Relaxed surfaces of Cu7LaIn6O14 (R-3)

Miller indices refer to the conventional cell with roughly a = 8.9 Å, c = 17.3 Å. A slab's termination, or an adsorbate's site, needn't be the most stable one. Unless it was free, the lattice is the bulk crystal's, which may come from another functional.

A (12-32) slab (28 Cu, 24 In, 4 La and 56 O atoms), relaxed in r2SCAN with the first 56 atoms held:
112
Lattice="11.8219 0 0 -3.3691 12.1739 0 0 0 25.332" pbc="T T F"
O 5.022 1.153 10.591
O 8.216 3.081 10.617
O -0.9 4.78 10.689
O 2.008 6.511 10.719
O 4.922 8.245 10.68
O -1.145 11.704 10.689
O 7.76 10.015 10.894
Cu -0.199 10.211 11.137
Cu 9.057 1.593 11.226
In -0.133 6.751 11.221
In 2.829 8.492 11.246
Cu 2.574 11.886 11.197
In 2.978 1.494 11.274
Cu 0 3.281 11.28
La 5.911 3.281 11.28
Cu 2.765 4.97 11.335
In 8.844 5.069 11.287
In 5.624 10.245 11.314
In -3.236 11.985 11.339
Cu 5.878 6.851 11.364
Cu 8.652 8.526 11.424
O 0.692 8.721 11.667
O 9.814 0.052 11.841
O 0.9 1.783 11.872
O 3.606 3.481 11.944
O 9.598 7.032 11.872
O 3.53 10.491 11.881
O 6.8 5.41 11.969
O -0.042 6.305 13.363
O 3.153 8.233 13.388
O 3.228 1.223 13.451
O 8.982 4.682 13.46
O 5.859 9.931 13.46
O -3.056 11.663 13.491
O 6.066 2.993 13.665
Cu 9.928 3.189 13.908
In 1.134 1.47 14.018
Cu 0.88 4.864 13.968
In 9.736 6.645 14.045
Cu 3.993 6.744 13.998
In 6.625 11.903 13.993
In 3.929 3.223 14.086
In 6.891 4.963 14.111
La 0.847 8.433 14.052
Cu 6.758 8.433 14.052
Cu -2.298 10.122 14.106
In 3.781 10.221 14.058
Cu 0.815 12.003 14.135
Cu 6.957 1.504 14.195
O 10.82 1.699 14.438
O 7.903 0.01 14.643
O 4.75 5.204 14.613
O 7.658 6.935 14.643
O 1.836 3.469 14.652
O -1.458 8.633 14.715
O 1.737 10.561 14.741
O 9.998 3.132 7.923
O 6.644 8.152 7.939
O 0.827 11.845 7.928
O 7.112 1.343 8.019
O 0.989 4.848 7.994
O 3.848 6.545 7.985
O -1.868 10.159 7.965
Cu 4.811 5.058 8.435
La 7.72 10.117 8.447
In 5.055 1.482 8.481
In 7.985 3.196 8.501
Cu 7.562 6.702 8.524
Cu 10.947 1.722 8.632
Cu 1.892 3.375 8.593
In -1.026 4.966 8.567
In 1.86 6.663 8.595
In 4.679 8.386 8.578
Cu -1.002 8.679 8.552
Cu 1.674 10.338 8.574
In -1.175 12.024 8.585
Cu 4.507 11.995 8.647
O 5.784 3.545 8.789
O 2.866 1.885 9.044
O 8.632 5.306 9.029
O -0.29 7.049 9.025
O 2.561 8.772 9.038
O 0.048 0.222 9.133
O 5.347 10.455 9.122
O 1.411 1.259 16.21
O 6.71 11.492 16.199
O 4.197 2.943 16.294
O 7.048 4.666 16.307
O 9.948 6.409 16.303
O 3.892 9.83 16.288
O 0.975 8.169 16.543
In 4.899 5.051 16.737
Cu 4.866 8.339 16.739
Cu 7.633 9.992 16.701
Cu -1.118 11.894 16.685
In 4.564 11.865 16.747
Cu 5.084 1.376 16.758
Cu 7.76 3.036 16.78
In 2.079 3.329 16.754
Cu -0.803 5.012 16.808
In 7.784 6.749 16.765
In -1.227 8.519 16.831
La 10.861 1.598 16.885
Cu 1.948 6.657 16.897
In 1.704 10.233 16.851
O 2.911 5.17 17.347
O 5.769 6.867 17.338
O -0.354 10.372 17.313
O 8.626 1.555 17.367
O 0.114 3.563 17.393
O 8.582 8.583 17.409
O 2.562 12.044 17.404
